Relaxed structures: P-6m2 WN(0001) on P4/mmm TaRu(101)

10 cells of WN(0001) on 5 of TaRu(101), with [4-510] along [12-1]; the film is strained by +1.4% and −2.7% in the plane and +0.7% along its normal. The learned potential PET-MAD placed the film on the substrate, for up to three pairs of terminations. DFT then relaxed up to 6 Å on each side of the interface, with the rest of the substrate held and the rest of the film rigid, and the same atoms of each slab alone.

The interface (40 N, 30 Ru, 30 Ta and 40 W atoms), relaxed in r2SCAN+rVV10:
140
Lattice="-6.0837 4.5458 0 -3.0418 -9.0917 0 0 0 38.4" pbc="T T F"
Ta -6.083 -6.053 7.471
Ta -3.041 -6.053 7.471
Ta -6.083 -1.507 7.471
Ta -3.041 -1.507 7.471
Ta -6.083 3.039 7.471
Ru -7.602 -3.776 7.682
Ru -4.56 -3.776 7.682
Ru -1.518 -3.776 7.682
Ru -4.56 0.77 7.682
Ru -1.518 0.77 7.682
Ta -3.042 -8.327 9.722
Ru -4.565 -6.051 9.736
Ta -6.084 -3.781 9.722
Ta -3.042 -3.781 9.722
Ru -7.606 -1.505 9.736
Ru -4.565 -1.505 9.736
Ru -1.523 -1.505 9.736
Ta -6.084 0.764 9.722
Ta -3.042 0.764 9.722
Ru -4.564 3.041 9.736
Ta -6.084 -6.106 12.001
Ta -3.042 -6.106 12.001
Ru -7.605 -3.833 12.001
Ru -4.563 -3.833 12.001
Ru -1.521 -3.833 12.001
Ta -6.084 -1.561 12.001
Ta -3.042 -1.56 12.001
Ru -4.563 0.712 12.001
Ru -1.521 0.712 12.001
Ta -6.084 2.985 12.001
Ru -4.549 -6.189 14.1
Ru -4.56 2.904 14.107
Ru -1.526 -1.503 14.22
Ta -6.175 0.809 14.238
Ta -2.994 0.765 14.231
Ta -2.842 -8.347 14.324
Ta -3.241 -3.778 14.329
Ru -7.634 -1.404 14.256
Ru -4.6 -1.426 14.258
Ta -6.088 -3.821 14.395
Ru -4.577 0.844 16.334
Ru -1.514 0.839 16.346
Ta -6.104 -5.777 16.52
Ta -3.361 -5.768 16.522
Ru -1.555 -3.578 16.486
Ta -2.982 -1.303 16.531
Ta -6.184 -1.231 16.544
Ta -5.802 3.288 16.562
Ru -4.612 -3.35 16.66
Ru -7.686 -3.301 16.673
Ru -1.462 -1.24 18.606
Ru -4.525 -1.122 18.701
Ta -5.88 1.167 18.729
Ta -3.182 1.312 18.727
Ta -3.458 -7.833 18.756
Ta -2.959 -3.402 18.821
Ru -4.67 -5.374 18.91
Ru -7.644 -5.27 18.909
Ta -6.15 -3.209 18.854
Ru -7.713 -1.085 18.854
W -1.592 -0.523 21.05
W -1.084 -3.24 21.066
W -6.427 -1.424 21.138
W -4.949 2.889 21.149
W -5.155 -6.977 21.184
W -3.13 -5.164 21.153
W -5.846 -4.327 21.233
W -8.408 -3.33 21.152
W -3.836 -2.362 21.155
W -4.315 0.303 21.16
N -4.045 -8.174 22.624
N -2.612 -3.614 22.612
N -8.037 -1.779 22.641
N -3.178 -0.889 22.633
N -6.574 2.754 22.624
N -4.684 -5.447 22.709
N -7.456 -4.577 22.683
N -5.344 -2.717 22.664
N -5.934 0.039 22.661
N -3.765 1.817 22.667
W -8.553 -3.336 24.034
W -6.446 -1.502 24.047
W -1.578 -0.599 24.016
W -4.3 0.293 24.05
W -7.088 1.226 24.026
W -4.938 3.006 24.049
W -5.207 -6.983 24.052
W -3.068 -5.151 24.051
W -5.856 -4.241 24.065
W -3.692 -2.436 24.052
N -4.102 -8.175 25.485
N -4.71 -5.447 25.493
N -7.46 -4.544 25.513
N -2.592 -3.628 25.499
N -5.325 -2.714 25.497
N -8.056 -1.812 25.501
N -3.196 -0.903 25.502
N -5.94 0.018 25.503
N -3.804 1.825 25.491
N -6.55 2.741 25.493
W -5.238 -6.98 26.936
W -3.108 -5.161 26.936
W -5.846 -4.252 26.936
W -8.584 -3.343 26.936
W -3.717 -2.434 26.936
W -6.454 -1.525 26.936
W -1.587 -0.616 26.936
W -4.325 0.294 26.936
W -7.063 1.203 26.936
W -4.934 3.021 26.936
N -4.115 -8.17 28.314
N -4.723 -5.443 28.314
N -7.461 -4.533 28.314
N -2.594 -3.624 28.314
N -5.331 -2.715 28.314
N -8.069 -1.806 28.314
N -3.202 -0.897 28.314
N -5.94 0.012 28.314
N -3.81 1.831 28.314
N -6.548 2.74 28.314
W -5.226 -6.945 29.848
W -3.096 -5.127 29.848
W -5.834 -4.217 29.848
W -8.572 -3.308 29.848
W -3.705 -2.399 29.848
W -6.442 -1.49 29.848
W -1.576 -0.581 29.848
W -4.313 0.328 29.848
W -7.051 1.238 29.848
W -4.922 3.056 29.848
N -4.097 -8.127 30.983
N -4.705 -5.399 30.983
N -7.443 -4.49 30.983
N -2.576 -3.581 30.983
N -5.314 -2.672 30.983
N -8.051 -1.762 30.983
N -3.184 -0.853 30.983
N -5.922 0.056 30.983
N -3.793 1.874 30.983
N -6.53 2.783 30.983

The strained slab of P-6m2 WN(0001) alone (40 N and 40 W atoms), relaxed in r2SCAN+rVV10:
80
Lattice="-6.0837 4.5458 0 -3.0418 -9.0917 0 0 0 23.04" pbc="T T F"
W -2.622 -7.757 6.606
W -5.359 -6.848 6.606
W -3.23 -5.029 6.606
W -5.968 -4.12 6.606
W -1.101 -3.211 6.606
W -3.839 -2.302 6.606
W -6.576 -1.393 6.606
W -1.709 -0.483 6.606
W -4.447 0.426 6.606
W -5.055 3.153 6.606
N -4.221 -8.013 8.034
N -2.092 -6.195 8.034
N -4.83 -5.285 8.034
N -7.567 -4.376 8.034
N -2.7 -3.467 8.035
N -5.438 -2.558 8.035
N -0.571 -1.649 8.035
N -3.308 -0.74 8.034
N -6.046 0.17 8.034
N -3.917 1.988 8.035
W -2.611 -7.739 9.449
W -5.348 -6.83 9.449
W -3.219 -5.011 9.449
W -5.957 -4.102 9.449
W -1.09 -3.193 9.449
W -3.827 -2.284 9.448
W -6.565 -1.375 9.449
W -1.698 -0.465 9.449
W -4.436 0.444 9.449
W -5.044 3.171 9.448
N -4.247 -8.029 10.924
N -2.118 -6.21 10.923
N -4.856 -5.301 10.923
N -7.593 -4.392 10.923
N -2.727 -3.483 10.924
N -5.464 -2.574 10.924
N -0.597 -1.665 10.924
N -3.335 -0.756 10.924
N -6.073 0.154 10.923
N -3.943 1.972 10.924
W -2.638 -7.753 12.35
W -5.375 -6.844 12.35
W -3.246 -5.026 12.35
W -5.984 -4.116 12.35
W -1.117 -3.207 12.35
W -3.855 -2.298 12.35
W -6.592 -1.389 12.35
W -1.725 -0.48 12.35
W -4.463 0.429 12.35
W -5.071 3.157 12.35
N -4.252 -8.034 13.727
N -2.123 -6.216 13.727
N -4.861 -5.307 13.727
N -7.598 -4.398 13.727
N -2.731 -3.488 13.727
N -5.469 -2.579 13.727
N -0.602 -1.67 13.727
N -3.34 -0.761 13.727
N -6.077 0.148 13.727
N -3.948 1.967 13.727
W -2.626 -7.718 15.261
W -5.364 -6.809 15.261
W -3.234 -4.991 15.261
W -5.972 -4.081 15.261
W -1.105 -3.172 15.261
W -3.843 -2.263 15.261
W -6.58 -1.354 15.261
W -1.713 -0.445 15.261
W -4.451 0.464 15.261
W -5.059 3.192 15.261
N -4.234 -7.991 16.396
N -2.105 -6.172 16.396
N -4.843 -5.263 16.396
N -7.58 -4.354 16.396
N -2.714 -3.445 16.396
N -5.451 -2.536 16.396
N -0.584 -1.627 16.396
N -3.322 -0.717 16.396
N -6.06 0.192 16.396
N -3.93 2.01 16.396

The interface (40 N, 30 Ru, 30 Ta and 40 W atoms), relaxed in r2SCAN+rVV10:
140
Lattice="-6.0837 4.5458 0 -3.0418 -9.0917 0 0 0 38.4" pbc="T T F"
Ta -6.083 -6.053 7.677
Ta -3.041 -6.053 7.677
Ta -6.083 -1.507 7.677
Ta -3.041 -1.507 7.677
Ta -6.083 3.039 7.677
Ru -7.602 -3.776 7.888
Ru -4.56 -3.776 7.888
Ru -1.518 -3.776 7.888
Ru -4.56 0.77 7.888
Ru -1.518 0.77 7.888
Ta -3.042 -8.327 9.928
Ru -4.565 -6.051 9.941
Ta -6.084 -3.781 9.928
Ta -3.042 -3.781 9.928
Ru -7.606 -1.505 9.941
Ru -4.565 -1.505 9.941
Ru -1.523 -1.505 9.941
Ta -6.084 0.764 9.928
Ta -3.042 0.764 9.928
Ru -4.564 3.041 9.941
Ta -6.084 -6.106 12.207
Ta -3.042 -6.106 12.207
Ru -7.605 -3.833 12.207
Ru -4.563 -3.833 12.207
Ru -1.521 -3.833 12.207
Ta -6.084 -1.561 12.207
Ta -3.042 -1.56 12.207
Ru -4.563 0.712 12.207
Ru -1.521 0.712 12.207
Ta -6.084 2.985 12.207
Ru -4.556 -1.645 14.308
Ru -7.587 -1.735 14.356
Ru -1.503 -1.723 14.366
Ta -8.87 -4.156 14.498
Ta -5.997 -4.181 14.484
Ta -3.203 -4.11 14.501
Ta -6.25 0.501 14.543
Ta -3.002 0.454 14.479
Ru -4.525 -6.548 14.572
Ru -4.56 2.538 14.609
Ta -6.021 -2.159 16.578
Ta -3.023 -2.155 16.605
Ta -2.933 -6.616 16.687
Ru -4.558 0.217 16.707
Ru -1.471 0.2 16.698
Ta -6.03 -6.586 16.788
Ta -6.095 2.458 16.826
Ru -7.545 -4.473 16.861
Ru -4.501 -4.471 16.94
Ru -1.479 -4.398 16.899
Ru -7.493 -2.221 18.658
Ru -1.662 -2.061 18.742
Ru -4.604 -2.016 18.659
Ru -4.368 -6.813 18.789
Ru -4.468 2.349 18.799
Ta -3.001 0.16 18.937
Ta -9.06 -4.381 19.133
Ta -6.037 -4.463 19.285
Ta -3.021 -4.342 19.292
Ta -6.04 0.063 19.277
N -7.225 -3.37 20.821
N -3.915 -6.958 20.926
N -6.628 -6.032 20.907
N -1.736 -5.076 20.862
N -4.485 -4.241 20.876
N -2.32 -2.448 20.909
N -5.1 -1.471 20.867
N -0.225 -0.618 20.988
N -2.981 0.318 20.974
N -5.712 1.219 21
W -3.976 -2.686 22.142
W -6.717 -1.795 22.101
W -2.761 -8.139 22.177
W -5.503 -7.23 22.184
W -3.364 -5.437 22.18
W -6.108 -4.518 22.19
W -1.244 -3.6 22.223
W -1.85 -0.897 22.192
W -4.584 0.017 22.22
W -5.178 2.756 22.208
N -7.217 -3.289 23.531
N -3.883 -6.941 23.618
N -6.599 -6.013 23.598
N -1.743 -5.142 23.586
N -4.483 -4.213 23.606
N -2.368 -2.401 23.584
N -5.126 -1.513 23.608
N -0.224 -0.577 23.622
N -2.961 0.329 23.591
N -5.704 1.229 23.658
W -6.763 -1.801 25.042
W -3.316 -5.434 25.076
W -6.135 -4.491 25.096
W -8.767 -3.614 25.076
W -1.27 -3.605 25.091
W -3.926 -2.711 25.061
W -1.89 -0.865 25.075
W -4.531 0.013 25.084
W -2.487 1.853 25.066
W -5.14 2.757 25.076
N -3.86 -6.966 26.525
N -6.598 -6.057 26.525
N -1.731 -5.148 26.525
N -4.468 -4.239 26.525
N -7.206 -3.33 26.525
N -2.339 -2.42 26.525
N -5.077 -1.511 26.525
N -0.21 -0.602 26.525
N -2.947 0.307 26.525
N -5.685 1.216 26.525
W -2.733 -8.166 27.978
W -5.471 -7.257 27.978
W -3.342 -5.439 27.978
W -6.079 -4.529 27.978
W -1.212 -3.62 27.978
W -3.95 -2.711 27.978
W -6.688 -1.802 27.978
W -1.821 -0.893 27.978
W -4.558 0.016 27.978
W -5.167 2.744 27.978
N -3.857 -6.968 29.363
N -6.594 -6.059 29.363
N -1.727 -5.15 29.363
N -4.465 -4.241 29.363
N -7.203 -3.332 29.363
N -2.336 -2.423 29.363
N -5.073 -1.513 29.363
N -0.206 -0.604 29.363
N -2.944 0.305 29.363
N -5.682 1.214 29.363
W -2.73 -8.149 30.794
W -5.468 -7.24 30.794
W -3.339 -5.422 30.794
W -6.076 -4.513 30.794
W -1.21 -3.603 30.794
W -3.947 -2.694 30.794
W -6.685 -1.785 30.794
W -1.818 -0.876 30.794
W -4.556 0.033 30.794
W -5.164 2.761 30.794

The strained slab of P-6m2 WN(0001) alone (40 N and 40 W atoms), relaxed in r2SCAN+rVV10:
80
Lattice="-6.0837 4.5458 0 -3.0418 -9.0917 0 0 0 23.04" pbc="T T F"
N -3.907 -6.995 6.643
N -6.645 -6.086 6.643
N -1.778 -5.177 6.643
N -4.516 -4.268 6.643
N -7.253 -3.359 6.643
N -2.386 -2.449 6.643
N -5.124 -1.54 6.643
N -0.257 -0.631 6.643
N -2.995 0.278 6.643
N -5.732 1.187 6.643
W -2.777 -8.16 7.772
W -3.386 -5.432 7.772
W -6.124 -4.523 7.772
W -1.257 -3.614 7.772
W -3.994 -2.705 7.772
W -6.732 -1.796 7.772
W -1.865 -0.886 7.772
W -4.603 0.023 7.772
W -2.473 1.841 7.772
W -5.211 2.75 7.772
N -3.897 -6.934 9.299
N -6.635 -6.025 9.299
N -1.768 -5.116 9.299
N -4.506 -4.207 9.299
N -7.243 -3.298 9.299
N -2.377 -2.389 9.299
N -5.114 -1.479 9.299
N -0.247 -0.57 9.299
N -2.985 0.339 9.299
N -5.723 1.248 9.299
W -2.783 -8.146 10.689
W -5.521 -7.236 10.689
W -3.392 -5.418 10.689
W -6.129 -4.509 10.689
W -1.263 -3.6 10.689
W -4 -2.691 10.689
W -6.738 -1.781 10.689
W -1.871 -0.872 10.689
W -4.609 0.037 10.689
W -5.217 2.764 10.689
N -3.911 -6.965 12.125
N -6.648 -6.056 12.125
N -1.781 -5.147 12.125
N -4.519 -4.238 12.125
N -7.257 -3.329 12.125
N -2.39 -2.419 12.125
N -5.127 -1.51 12.125
N -0.26 -0.601 12.125
N -2.998 0.308 12.125
N -5.736 1.217 12.125
W -2.784 -8.165 13.578
W -3.392 -5.438 13.578
W -6.13 -4.528 13.578
W -1.263 -3.619 13.578
W -4 -2.71 13.578
W -6.738 -1.801 13.578
W -1.871 -0.892 13.578
W -4.609 0.018 13.578
W -2.48 1.836 13.578
W -5.217 2.745 13.578
N -3.907 -6.967 14.964
N -6.645 -6.058 14.964
N -1.778 -5.149 14.964
N -4.516 -4.24 14.964
N -7.253 -3.331 14.964
N -2.386 -2.422 14.964
N -5.124 -1.512 14.964
N -0.257 -0.603 14.964
N -2.995 0.306 14.964
N -5.732 1.215 14.964
W -2.781 -8.148 16.394
W -5.519 -7.239 16.394
W -3.389 -5.421 16.394
W -6.127 -4.512 16.394
W -1.26 -3.602 16.394
W -3.998 -2.693 16.394
W -6.735 -1.784 16.394
W -1.868 -0.875 16.394
W -4.606 0.034 16.394
W -5.214 2.762 16.394
